Relaxed structures from a DFT study of interstitial H inside the layer in free-standing monolayer 1T-ZrS2

They can include metastable forms and reference structures, such as a clean host or a free molecule. Learned potentials proposed many of the starting structures, and made any amorphous part.

A slab (HS72Zr36, net moment 1 μB), relaxed in HSE06:
109
Lattice="22.0655 0 0 -11.0328 19.1093 0 0 0 19" pbc="T T F"
S 1.906 1.1 8.023
S 16.485 1.099 8.021
S 9.195 13.724 8.023
S 20.227 1.036 8.073
S 5.533 1.076 8.082
S 9.194 1.074 8.075
S 12.855 1.077 8.078
S 0.02 4.249 8.057
S 18.371 4.25 8.056
S 3.7 4.252 8.08
S 7.362 4.25 8.098
S 11.026 4.251 8.097
S 14.689 4.254 8.079
S -1.838 7.434 8.051
S 1.848 7.431 8.065
S 5.528 7.425 8.074
S 9.194 7.424 8.098
S 12.861 7.426 8.075
S 16.541 7.432 8.066
S -3.677 10.617 8.063
S 0 10.617 8.062
S 3.683 10.609 8.065
S 7.361 10.595 8.08
S 11.029 10.595 8.082
S 14.706 10.61 8.069
S -5.515 13.8 8.054
S -1.839 13.801 8.063
S 1.837 13.8 8.051
S 5.524 13.783 8.057
S 12.866 13.784 8.06
S -7.343 17 8.059
S -3.674 16.994 8.069
S -0.004 16.993 8.066
S 3.666 17 8.056
S 7.378 16.999 8.073
S 11.012 16.998 8.072
Zr 0.163 0.094 9.419
Zr 18.226 0.094 9.42
Zr 9.194 15.737 9.42
Zr 3.741 0 9.525
Zr 7.371 0 9.51
Zr 11.017 0 9.508
Zr 14.648 0 9.521
Zr -1.838 3.187 9.454
Zr 1.871 3.238 9.524
Zr 5.532 3.194 9.534
Zr 9.194 3.19 9.538
Zr 12.857 3.194 9.532
Zr 16.518 3.24 9.521
Zr -3.671 6.378 9.487
Zr -0.005 6.377 9.487
Zr 3.686 6.383 9.507
Zr 7.359 6.368 9.538
Zr 11.029 6.368 9.538
Zr 14.702 6.384 9.508
Zr 5.509 9.541 9.507
Zr 9.194 9.537 9.534
Zr 12.879 9.541 9.511
Zr -5.513 9.557 9.496
Zr -1.838 9.557 9.496
Zr 1.837 9.556 9.494
Zr -7.346 12.741 9.491
Zr -3.675 12.738 9.499
Zr -0.002 12.738 9.497
Zr 3.67 12.74 9.487
Zr 7.326 12.685 9.524
Zr 11.064 12.686 9.525
Zr -9.193 15.924 9.457
Zr -5.513 15.916 9.491
Zr -1.839 15.921 9.495
Zr 1.836 15.915 9.487
Zr 5.515 15.923 9.455
H 9.194 18.048 9.593
S 0.01 2.126 10.907
S 14.705 2.127 10.947
S 18.379 2.126 10.906
S -1.838 5.296 10.913
S -3.675 8.491 10.928
S -0.001 8.492 10.927
S 3.669 8.498 10.942
S 14.72 8.497 10.944
S -5.515 11.68 10.93
S -1.838 11.678 10.935
S 1.839 11.68 10.927
S -7.366 14.869 10.917
S -3.678 14.861 10.93
S 0.003 14.861 10.928
S 3.689 14.868 10.913
S 7.358 14.853 10.907
S 11.03 14.854 10.909
S -1.837 18.037 10.944
S -9.187 18.055 10.908
S 5.509 18.055 10.906
S 3.684 2.127 10.951
S 7.358 2.115 10.962
S 11.031 2.114 10.961
S 1.835 5.323 10.953
S 5.51 5.316 10.961
S 9.194 5.308 10.979
S 12.879 5.314 10.961
S 16.554 5.322 10.952
S 7.346 8.495 10.961
S 11.042 8.495 10.963
S 5.502 11.674 10.953
S 9.194 11.67 10.952
S 12.886 11.674 10.956
S -5.506 18.037 10.956
S 1.83 18.037 10.952
S 9.195 18.047 10.97

A slab (HS72Zr36, charge -1), relaxed in r2SCAN+rVV10:
109
Lattice="22.0701 0 0 -11.035 19.1132 0 0 0 19" pbc="T T F"
S 20.231 1.289 7.92
S 7.162 16.878 7.918
S 11.231 16.877 7.916
S 1.843 1.065 8.016
S 16.55 1.065 8.02
S 9.197 13.802 8.013
S 5.531 1.05 8.087
S 9.197 1.046 8.115
S 12.864 1.05 8.091
S 7.359 4.248 8.086
S 11.036 4.247 8.087
S -0.004 4.3 8.112
S 3.674 4.263 8.089
S 14.719 4.263 8.092
S 18.396 4.3 8.114
S 5.505 7.44 8.113
S 9.197 7.431 8.085
S 12.889 7.439 8.115
S 7.341 10.614 8.086
S 11.053 10.614 8.086
S 5.47 13.781 8.108
S 12.923 13.781 8.107
S -7.312 16.96 8.108
S 3.635 16.961 8.111
S -1.839 7.458 8.176
S 1.832 7.453 8.154
S 16.561 7.452 8.156
S -3.67 10.622 8.197
S -0.007 10.622 8.197
S 3.657 10.614 8.152
S 14.736 10.613 8.152
S -5.494 13.791 8.171
S -1.838 13.796 8.196
S 1.818 13.792 8.173
S -3.663 16.973 8.152
S -0.013 16.974 8.154
H 9.197 18.052 8.611
Zr 9.196 16.104 9.277
Zr 7.512 19.024 9.281
Zr 10.881 19.023 9.28
Zr 1.805 3.147 9.497
Zr 16.59 3.147 9.502
Zr 5.5 3.174 9.509
Zr 9.197 3.183 9.528
Zr 12.894 3.175 9.512
Zr 7.355 6.372 9.526
Zr 11.038 6.372 9.528
Zr 9.197 9.577 9.506
Zr 7.372 12.791 9.494
Zr 11.022 12.792 9.495
Zr -7.406 19.1 9.497
Zr 3.729 19.101 9.5
Zr 7.345 0.003 9.563
Zr 11.048 0.003 9.566
Zr -1.837 3.193 9.59
Zr 0.008 6.367 9.596
Zr 3.675 6.358 9.565
Zr 14.718 6.358 9.567
Zr 18.386 6.366 9.596
Zr -1.839 9.554 9.643
Zr 1.843 9.555 9.625
Zr 5.527 9.566 9.563
Zr 12.866 9.566 9.562
Zr 16.55 9.554 9.627
Zr -3.679 12.742 9.64
Zr 0.002 12.742 9.641
Zr 3.687 12.738 9.59
Zr 14.707 12.739 9.59
Zr -9.188 15.924 9.583
Zr -5.517 15.935 9.591
Zr -1.838 15.932 9.624
Zr 1.84 15.935 9.593
Zr 5.511 15.924 9.587
S -0.009 2.026 10.884
S 18.404 2.026 10.886
S 3.662 2.113 10.941
S 14.731 2.113 10.945
S 9.197 11.701 10.938
S 7.437 14.923 10.88
S 10.958 14.923 10.88
S -9.284 18.089 10.881
S 5.608 18.089 10.884
S 7.349 2.14 10.975
S 11.043 2.141 10.976
S -1.838 5.309 11.033
S 1.85 5.269 10.993
S 5.529 5.293 10.974
S 9.196 5.31 10.968
S 12.864 5.294 10.977
S 16.544 5.269 10.996
S 3.705 8.481 11.021
S 7.377 8.494 10.973
S 11.016 8.494 10.973
S 14.688 8.481 11.022
S 5.558 11.693 10.99
S 12.835 11.694 10.989
S -7.356 14.866 11.027
S 3.68 14.865 11.029
S -5.548 18.079 10.991
S -1.839 18.08 11.022
S 1.87 18.078 10.994
S 9.197 18.052 11.017
S -3.688 8.485 11.064
S 0.011 8.485 11.064
S -5.532 11.678 11.061
S -1.839 11.681 11.084
S 1.855 11.677 11.061
S -3.682 14.88 11.061
S 0.005 14.88 11.062

A slab (HS72Zr36, charge -1), relaxed in HSE06:
109
Lattice="22.0655 0 0 -11.0328 19.1093 0 0 0 19" pbc="T T F"
S 20.228 1.295 7.92
S 7.153 16.867 7.922
S 11.234 16.869 7.921
S 1.846 1.064 8.018
S 16.543 1.066 8.016
S 9.195 13.795 8.021
S 5.529 1.05 8.097
S 9.194 1.047 8.124
S 12.859 1.05 8.095
S 7.357 4.248 8.095
S 11.031 4.248 8.095
S -0.006 4.3 8.118
S 3.675 4.264 8.095
S 14.715 4.264 8.095
S 18.394 4.3 8.118
S 5.504 7.44 8.125
S 9.194 7.43 8.096
S 12.885 7.44 8.124
S 7.339 10.613 8.097
S 11.049 10.614 8.098
S 5.468 13.78 8.121
S 12.92 13.779 8.121
S -7.311 16.955 8.121
S 3.635 16.953 8.12
S -1.838 7.457 8.183
S 1.832 7.452 8.163
S 16.557 7.452 8.163
S -3.67 10.621 8.207
S -0.007 10.621 8.207
S 3.657 10.613 8.164
S 14.732 10.614 8.164
S -5.494 13.789 8.185
S -1.839 13.793 8.207
S 1.817 13.789 8.185
S -3.664 16.969 8.164
S -0.013 16.969 8.164
H 9.194 18.048 8.584
Zr 9.193 16.104 9.265
Zr 7.514 19.018 9.263
Zr 10.874 19.018 9.266
Zr 1.802 3.145 9.492
Zr 16.588 3.145 9.495
Zr 5.497 3.174 9.51
Zr 9.194 3.183 9.53
Zr 12.892 3.175 9.508
Zr 7.353 6.371 9.53
Zr 11.035 6.372 9.53
Zr 9.195 9.578 9.511
Zr 7.371 12.792 9.498
Zr 11.019 12.792 9.502
Zr -7.408 19.096 9.498
Zr 3.73 19.097 9.494
Zr 7.342 0.004 9.567
Zr 11.046 0.004 9.567
Zr -1.837 3.19 9.59
Zr 0.008 6.364 9.596
Zr 3.674 6.356 9.567
Zr 14.715 6.356 9.566
Zr 18.381 6.364 9.594
Zr -1.839 9.552 9.644
Zr 1.843 9.553 9.628
Zr 5.526 9.565 9.568
Zr 12.862 9.565 9.567
Zr 16.546 9.553 9.629
Zr -3.679 12.74 9.645
Zr 0.002 12.74 9.645
Zr 3.686 12.736 9.596
Zr 14.703 12.737 9.597
Zr -9.189 15.922 9.59
Zr -5.517 15.933 9.598
Zr -1.839 15.929 9.629
Zr 1.839 15.933 9.597
Zr 5.51 15.922 9.595
S -0.009 2.02 10.87
S 18.399 2.018 10.869
S 3.658 2.114 10.934
S 14.73 2.113 10.932
S 9.194 11.7 10.936
S 7.441 14.924 10.873
S 10.948 14.926 10.873
S -9.289 18.09 10.871
S 5.611 18.092 10.87
S 7.346 2.141 10.97
S 11.043 2.141 10.969
S -1.839 5.308 11.025
S 1.848 5.265 10.985
S 5.527 5.292 10.97
S 9.195 5.309 10.964
S 12.862 5.291 10.969
S 16.541 5.265 10.985
S 3.703 8.479 11.017
S 7.375 8.493 10.97
S 11.014 8.493 10.97
S 14.685 8.478 11.017
S 5.558 11.692 10.987
S 12.831 11.692 10.988
S -7.355 14.863 11.027
S 3.677 14.862 11.028
S 9.193 18.049 10.991
S -5.548 18.078 10.987
S -1.838 18.078 11.017
S 1.872 18.078 10.986
S -3.688 8.482 11.058
S 0.011 8.482 11.058
S -5.53 11.674 11.059
S -1.838 11.678 11.08
S 1.854 11.674 11.059
S -3.681 14.877 11.059
S 0.004 14.877 11.059

A slab (HS72Zr36, charge -2, net moment 1 μB), relaxed in r2SCAN+rVV10:
109
Lattice="22.0701 0 0 -11.035 19.1132 0 0 0 19" pbc="T T F"
S 20.232 1.279 7.917
S 7.179 16.885 7.934
S 11.214 16.885 7.933
S 1.835 1.066 8.031
S 16.557 1.065 8.032
S 9.196 13.808 8.041
S 5.528 1.056 8.092
S 9.197 1.054 8.125
S 12.865 1.056 8.094
S 0.002 4.3 8.112
S 3.675 4.264 8.101
S 7.359 4.252 8.104
S 11.034 4.251 8.104
S 14.717 4.263 8.102
S 18.39 4.3 8.112
S 5.508 7.442 8.131
S 9.196 7.433 8.103
S 12.885 7.442 8.131
S 7.344 10.617 8.106
S 11.049 10.616 8.105
S 5.478 13.781 8.114
S 12.915 13.781 8.112
S -7.317 16.966 8.11
S 3.64 16.966 8.113
S -1.839 7.457 8.176
S 1.835 7.453 8.155
S 16.558 7.452 8.155
S -3.671 10.622 8.195
S -0.005 10.622 8.195
S 3.662 10.616 8.16
S 14.73 10.615 8.159
S -5.499 13.793 8.172
S -1.838 13.797 8.188
S 1.822 13.794 8.175
S -3.666 16.978 8.152
S -0.01 16.977 8.153
H 9.197 18.06 8.658
Zr 9.197 16.107 9.328
Zr 7.515 19.031 9.32
Zr 10.878 19.03 9.32
Zr 1.803 3.147 9.511
Zr 16.59 3.147 9.51
Zr 5.499 3.175 9.528
Zr 9.197 3.184 9.545
Zr 12.894 3.175 9.529
Zr 11.038 6.372 9.55
Zr 9.196 9.578 9.532
Zr 7.374 12.794 9.518
Zr 11.02 12.793 9.516
Zr -7.412 19.103 9.506
Zr 3.735 19.103 9.509
Zr 7.342 0.005 9.571
Zr 11.051 0.005 9.572
Zr -1.839 3.184 9.578
Zr 0.004 6.362 9.6
Zr 3.674 6.358 9.577
Zr 7.355 6.372 9.551
Zr 14.719 6.358 9.578
Zr 18.389 6.362 9.601
Zr -1.839 9.553 9.642
Zr 1.843 9.553 9.63
Zr 5.527 9.567 9.578
Zr 12.866 9.567 9.579
Zr 16.55 9.553 9.628
Zr -3.68 12.743 9.638
Zr 0.003 12.743 9.639
Zr 3.688 12.742 9.601
Zr 14.706 12.741 9.599
Zr -9.194 15.93 9.583
Zr -5.52 15.937 9.593
Zr -1.839 15.934 9.623
Zr 1.842 15.937 9.596
Zr 5.517 15.931 9.585
S -0.014 2.035 10.904
S 18.407 2.035 10.904
S 7.427 14.923 10.907
S 10.968 14.922 10.907
S -9.275 18.084 10.909
S 5.599 18.085 10.911
S 3.657 2.11 10.958
S 7.348 2.135 10.992
S 11.044 2.135 10.993
S 14.736 2.11 10.96
S -1.838 5.305 11.041
S 1.845 5.268 11.004
S 5.525 5.292 11.001
S 9.196 5.306 10.991
S 12.868 5.293 11.001
S 16.548 5.268 11.005
S 3.701 8.481 11.035
S 7.373 8.495 10.998
S 11.02 8.495 10.998
S 14.693 8.481 11.035
S 5.554 11.693 11.007
S 9.197 11.702 10.971
S 12.84 11.694 11.006
S -7.356 14.868 11.033
S 3.68 14.868 11.035
S -5.548 18.075 10.997
S -1.839 18.076 11.032
S 1.87 18.075 10.999
S -3.686 8.485 11.068
S 0.008 8.484 11.068
S -5.529 11.678 11.07
S -1.839 11.681 11.083
S 1.852 11.678 11.071
S -3.683 14.88 11.062
S 0.005 14.879 11.063
S 9.196 18.046 11.059

A slab (HS72Zr36, net moment 1 μB), relaxed in r2SCAN+rVV10:
109
Lattice="22.0701 0 0 -11.035 19.1132 0 0 0 19" pbc="T T F"
S 1.841 1.044 7.445
S 5.592 1.104 7.416
S 20.16 1.104 7.416
S 12.877 13.72 7.412
S -7.37 16.999 7.443
S 11.052 16.999 7.444
S 9.214 1.076 7.501
S 12.876 1.074 7.503
S 16.537 1.077 7.5
S -0.017 4.252 7.466
S 3.699 4.252 7.466
S 7.379 4.255 7.501
S 11.044 4.251 7.523
S 14.708 4.251 7.523
S 18.373 4.255 7.501
S -1.848 7.432 7.488
S 1.841 7.434 7.469
S 5.53 7.432 7.487
S 9.208 7.426 7.501
S 12.876 7.424 7.522
S 16.544 7.426 7.502
S -3.683 10.609 7.486
S 0 10.618 7.481
S 3.682 10.617 7.481
S 7.364 10.609 7.486
S 11.041 10.596 7.497
S 14.711 10.596 7.498
S -5.521 13.786 7.463
S -1.836 13.804 7.468
S 1.841 13.806 7.481
S 5.518 13.804 7.467
S 9.203 13.786 7.462
S -3.663 17.004 7.465
S 0.006 16.999 7.488
S 3.675 17 7.487
S 7.345 17.004 7.464
Zr 3.807 0.073 8.776
Zr 21.946 0.074 8.776
Zr 12.876 15.78 8.774
Zr 7.403 -0.001 8.937
Zr 11.048 0.001 8.941
Zr 14.704 0.001 8.941
Zr 18.35 0 8.937
Zr -1.859 3.225 8.938
Zr 1.841 3.191 8.87
Zr 5.542 3.224 8.939
Zr -3.684 6.38 8.941
Zr 0.005 6.377 8.91
Zr 3.677 6.377 8.91
Zr 7.365 6.38 8.941
Zr -5.511 9.547 8.94
Zr 9.193 9.546 8.939
Zr -1.836 9.558 8.924
Zr 1.841 9.559 8.92
Zr 5.517 9.558 8.924
Zr -7.333 12.703 8.935
Zr -3.671 12.742 8.908
Zr 0.003 12.741 8.919
Zr 3.678 12.742 8.92
Zr 7.351 12.743 8.908
Zr 11.013 12.703 8.934
Zr -5.513 15.925 8.867
Zr -1.835 15.922 8.91
Zr 1.841 15.926 8.925
Zr 5.517 15.923 8.909
Zr 9.195 15.926 8.867
Zr 9.208 3.191 8.959
Zr 12.876 3.189 8.97
Zr 16.544 3.191 8.959
Zr 11.04 6.369 8.97
Zr 14.712 6.369 8.97
Zr 12.876 9.544 8.956
S -9.194 18.05 10.244
S 0.005 2.097 10.312
S 3.677 2.097 10.312
S 1.841 5.288 10.34
S -7.377 14.881 10.31
S -3.696 14.876 10.339
S 7.378 14.876 10.338
S 11.059 14.881 10.309
S -5.541 18.062 10.311
S 9.223 18.062 10.311
S 7.353 2.121 10.379
S 11.035 2.114 10.399
S 14.717 2.114 10.399
S 18.398 2.121 10.378
S -1.827 5.312 10.381
S 5.509 5.313 10.381
S 9.189 5.313 10.399
S 12.876 5.309 10.417
S 16.563 5.313 10.399
S -3.667 8.501 10.379
S 0.005 8.491 10.36
S 3.677 8.491 10.36
S 7.349 8.501 10.379
S 11.03 8.502 10.397
S 14.722 8.502 10.398
S -5.509 11.688 10.379
S -1.84 11.686 10.359
S 1.841 11.681 10.364
S 5.522 11.686 10.359
S 9.191 11.688 10.379
S 12.876 11.686 10.375
S -0.004 14.865 10.36
S 3.686 14.865 10.359
S -1.84 18.041 10.381
S 1.841 18.04 10.38
S 5.522 18.041 10.38
H -9.194 18.047 11.588

A slab (HS72Zr36, net moment 1 μB), relaxed in HSE06:
109
Lattice="22.0655 0 0 -11.0328 19.1093 0 0 0 19" pbc="T T F"
S 5.589 1.103 7.426
S 20.158 1.102 7.416
S 12.873 13.719 7.419
S 1.841 1.043 7.458
S 9.21 1.076 7.509
S 12.871 1.073 7.505
S 16.534 1.076 7.5
S -0.016 4.25 7.469
S 11.039 4.25 7.529
S 3.698 4.25 7.474
S 7.376 4.252 7.51
S 14.704 4.25 7.525
S 18.368 4.252 7.501
S -1.848 7.429 7.489
S 1.841 7.431 7.474
S 5.528 7.429 7.494
S 9.204 7.424 7.508
S 12.871 7.423 7.527
S 16.539 7.425 7.504
S -3.683 10.608 7.49
S 0 10.615 7.484
S 3.681 10.615 7.485
S 7.362 10.607 7.491
S 11.038 10.594 7.504
S 14.706 10.595 7.504
S -5.522 13.784 7.471
S -1.837 13.801 7.473
S 1.84 13.802 7.483
S 5.517 13.8 7.471
S 9.2 13.782 7.468
S -7.37 16.996 7.458
S -3.664 17.001 7.474
S 0.004 16.996 7.491
S 3.674 16.995 7.488
S 7.343 16.999 7.466
S 11.049 16.995 7.454
Zr 3.807 0.074 8.787
Zr 21.937 0.074 8.781
Zr 12.872 15.775 8.782
Zr 7.4 0 8.94
Zr 11.045 0.001 8.938
Zr 14.701 0.001 8.934
Zr 18.345 0 8.93
Zr -1.86 3.222 8.932
Zr 1.84 3.185 8.869
Zr 5.539 3.222 8.941
Zr -3.683 6.378 8.934
Zr 0.005 6.372 8.906
Zr 3.675 6.373 8.911
Zr 7.362 6.378 8.941
Zr -5.511 9.544 8.936
Zr 9.19 9.544 8.937
Zr -1.836 9.555 8.919
Zr 1.84 9.555 8.916
Zr 5.516 9.555 8.921
Zr -7.333 12.701 8.935
Zr -3.672 12.74 8.907
Zr 0.002 12.739 8.916
Zr 3.678 12.739 8.915
Zr 7.351 12.74 8.906
Zr 11.012 12.701 8.934
Zr -5.515 15.923 8.871
Zr -1.837 15.92 8.908
Zr 1.84 15.922 8.919
Zr 5.516 15.919 8.905
Zr 9.193 15.923 8.864
Zr 9.204 3.19 8.96
Zr 12.873 3.188 8.965
Zr 16.54 3.19 8.952
Zr 11.037 6.367 8.967
Zr 14.708 6.367 8.965
Zr 12.872 9.543 8.956
S -9.195 18.046 10.242
S 0.002 2.098 10.304
S 3.676 2.099 10.309
S 1.839 5.287 10.332
S 0.004 8.488 10.347
S -1.84 11.682 10.347
S 5.519 11.683 10.348
S -7.376 14.876 10.306
S -3.694 14.872 10.332
S -0.004 14.861 10.348
S 3.684 14.862 10.347
S 7.374 14.873 10.328
S 11.052 14.876 10.304
S -5.538 18.058 10.31
S 9.215 18.057 10.302
S 7.352 2.121 10.375
S 11.034 2.113 10.39
S 14.713 2.113 10.386
S 18.393 2.12 10.365
S -1.828 5.31 10.368
S 5.508 5.312 10.375
S 9.187 5.312 10.391
S 12.873 5.307 10.406
S 16.559 5.311 10.385
S -3.667 8.497 10.366
S 3.675 8.489 10.35
S 7.347 8.499 10.37
S 11.026 8.499 10.389
S 14.719 8.498 10.387
S -5.508 11.684 10.37
S 1.84 11.678 10.352
S 9.187 11.685 10.37
S 12.872 11.682 10.369
S -1.838 18.037 10.373
S 1.841 18.036 10.367
S 5.52 18.038 10.367
H -9.196 18.045 11.584

A slab (HS72Zr36, net moment 1 μB), relaxed in HSE06:
109
Lattice="22.0655 0 0 -11.0328 19.1093 0 0 0 19" pbc="T T F"
S 20.225 1.31 7.897
S 7.146 16.861 7.895
S 11.244 16.859 7.896
S 1.851 1.068 7.995
S 16.536 1.07 7.998
S 9.195 13.781 8.003
S 5.533 1.047 8.084
S 9.194 1.043 8.119
S 12.854 1.048 8.087
S 7.358 4.249 8.086
S 11.031 4.249 8.087
S -0.007 4.311 8.116
S 3.674 4.268 8.087
S 14.714 4.268 8.091
S 18.393 4.311 8.119
S 5.501 7.441 8.124
S 9.194 7.43 8.091
S 12.888 7.441 8.126
S 7.336 10.606 8.096
S 11.053 10.606 8.097
S 5.461 13.771 8.116
S 12.928 13.77 8.119
S -7.304 16.947 8.112
S 3.627 16.949 8.111
S -1.839 7.462 8.203
S 1.827 7.456 8.175
S 16.561 7.455 8.177
S -3.668 10.62 8.23
S -0.01 10.62 8.229
S 3.652 10.611 8.175
S 14.737 10.612 8.177
S -5.49 13.782 8.199
S -1.839 13.787 8.227
S 1.813 13.783 8.197
S -3.662 16.962 8.169
S -0.016 16.964 8.169
H 9.194 18.048 8.536
Zr 9.194 16.104 9.229
Zr 7.513 19.018 9.223
Zr 10.875 19.018 9.219
Zr 1.801 3.146 9.48
Zr 16.588 3.146 9.486
Zr 5.497 3.173 9.496
Zr 9.194 3.182 9.52
Zr 12.892 3.174 9.501
Zr 7.353 6.371 9.524
Zr 11.036 6.371 9.526
Zr 9.195 9.577 9.51
Zr 7.371 12.792 9.488
Zr 11.019 12.792 9.491
Zr -7.407 19.096 9.477
Zr 3.73 19.096 9.479
Zr 7.343 0.003 9.563
Zr 11.047 0.004 9.565
Zr -1.837 3.191 9.581
Zr 0.007 6.365 9.611
Zr 3.674 6.357 9.568
Zr 14.716 6.357 9.571
Zr 18.382 6.365 9.613
Zr 1.843 9.552 9.647
Zr 5.526 9.564 9.574
Zr 12.863 9.564 9.575
Zr 16.546 9.553 9.649
Zr 3.686 12.736 9.608
Zr 14.703 12.736 9.612
Zr -9.188 15.923 9.577
Zr -5.517 15.931 9.604
Zr -1.838 15.929 9.64
Zr 1.84 15.932 9.603
Zr 5.512 15.923 9.575
Zr -1.838 9.552 9.672
Zr -3.679 12.74 9.669
Zr 0.003 12.741 9.668
S -0.008 2.008 10.848
S -9.297 18.098 10.846
S 5.621 18.096 10.847
S 18.401 2.008 10.851
S 3.658 2.111 10.918
S 14.732 2.11 10.922
S 9.194 11.704 10.93
S 7.448 14.932 10.851
S 10.942 14.933 10.853
S 7.345 2.144 10.961
S 11.043 2.144 10.963
S -1.837 5.3 11.033
S 1.853 5.255 10.986
S 5.53 5.287 10.964
S 9.195 5.307 10.958
S 12.86 5.288 10.967
S 16.537 5.257 10.989
S 3.709 8.474 11.025
S 7.379 8.49 10.97
S 11.011 8.49 10.971
S 14.681 8.475 11.027
S 5.566 11.694 10.989
S 12.824 11.693 10.992
S -7.361 14.87 11.029
S 3.686 14.87 11.027
S -5.554 18.086 10.981
S -1.839 18.085 11.019
S 1.878 18.085 10.982
S 9.195 18.05 10.95
S -3.689 8.48 11.079
S 0.015 8.479 11.078
S -5.533 11.676 11.078
S -1.837 11.681 11.105
S 1.86 11.676 11.076
S -3.682 14.885 11.073
S 0.008 14.885 11.072

A slab (HS72Zr36, charge -1), relaxed in HSE06:
109
Lattice="22.0655 0 0 -11.0328 19.1093 0 0 0 19" pbc="T T F"
S 11.033 4.246 8.044
S 0 4.26 8.047
S 3.689 4.252 8.032
S 18.377 4.251 8.032
S -1.845 7.432 8.043
S 1.846 7.432 8.044
S -3.68 10.608 8.042
S 0.001 10.615 8.028
S 3.681 10.609 8.045
S 7.356 10.604 8.035
S 14.709 10.603 8.03
S -5.504 13.793 8.044
S -1.833 13.806 8.042
S 1.835 13.806 8.044
S 5.505 13.793 8.05
S -3.667 16.992 8.029
S 3.668 16.992 8.033
S 11.032 16.986 8.015
S 1.836 1.073 8.083
S 5.505 1.055 8.07
S 9.194 1.061 8.058
S 12.873 1.06 8.059
S 16.561 1.054 8.072
S 20.228 1.073 8.084
S 7.354 4.246 8.059
S 14.711 4.245 8.059
S 5.524 7.427 8.054
S 9.194 7.432 8.06
S 12.871 7.432 8.059
S 16.541 7.426 8.052
S 11.032 10.629 8.072
S 9.182 13.796 8.085
S 12.882 13.795 8.082
S -7.346 16.978 8.08
S 0.001 16.995 8.052
S 7.346 16.977 8.085
H 11.035 16.985 9.397
Zr 7.356 0.006 9.497
Zr 11.033 0.002 9.495
Zr 14.709 0.006 9.5
Zr 18.39 -0.001 9.534
Zr -1.868 3.237 9.474
Zr 1.868 3.237 9.474
Zr 5.523 3.182 9.5
Zr 9.195 3.185 9.489
Zr 12.871 3.185 9.489
Zr 16.543 3.182 9.5
Zr -3.684 6.382 9.49
Zr 0 6.385 9.475
Zr 3.685 6.382 9.492
Zr 7.358 6.368 9.496
Zr 11.033 6.368 9.489
Zr 14.708 6.368 9.495
Zr -5.509 9.542 9.489
Zr 5.509 9.541 9.493
Zr 9.199 9.549 9.501
Zr 12.867 9.549 9.499
Zr -1.835 9.556 9.475
Zr 1.836 9.556 9.477
Zr -7.324 12.687 9.472
Zr -3.663 12.73 9.472
Zr 0 12.735 9.475
Zr 3.664 12.731 9.476
Zr 7.324 12.687 9.478
Zr 11.033 12.74 9.533
Zr -5.456 15.921 9.471
Zr -1.824 15.924 9.489
Zr 1.824 15.923 9.491
Zr 5.456 15.923 9.476
Zr -7.356 19.107 9.531
Zr 0 0.186 9.572
Zr -9.032 15.83 9.568
Zr 9.033 15.83 9.572
S 3.673 2.137 10.935
S 7.357 2.123 10.942
S 11.033 2.124 10.926
S 14.708 2.124 10.943
S 18.392 2.139 10.937
S -1.835 5.328 10.922
S 1.835 5.327 10.922
S 5.516 5.312 10.929
S 9.196 5.306 10.927
S 12.871 5.307 10.927
S 16.55 5.312 10.928
S -3.672 8.496 10.937
S 0 8.497 10.916
S 3.672 8.495 10.94
S 7.351 8.49 10.93
S 11.034 8.49 10.944
S 14.715 8.491 10.927
S -5.497 11.671 10.92
S -1.835 11.675 10.915
S 1.834 11.675 10.917
S 5.497 11.67 10.925
S 9.18 11.673 10.938
S 12.889 11.674 10.936
S -3.662 14.849 10.92
S 3.662 14.849 10.924
S -0.001 14.856 10.938
S 11.035 14.884 10.922
S -9.212 18.035 10.92
S -5.505 18.035 10.934
S -1.836 18.044 10.926
S 1.835 18.044 10.928
S 5.505 18.036 10.937
S 9.213 18.037 10.922
S 0 2.196 10.983
S -7.292 14.826 10.98
S 7.293 14.826 10.985
